Relaxed crystal structures

Tl2Cu2SnS4 (Fmm2), relaxed in r2SCAN+rVV10:
{"group": "Fmm2", "cell": {"a": 10.607, "b": 11.492, "c": 6.503}, "sites": [["Tl", "8b", 0.25, 0.25, 0], ["Cu", "8d", 0.1248, 0, 0.0999], ["Sn", "4a", 0, 0, 0.5327], ["S", "8c", 0, 0.1516, 0.2692], ["S", "8d", 0.1785, 0, 0.7627]]}
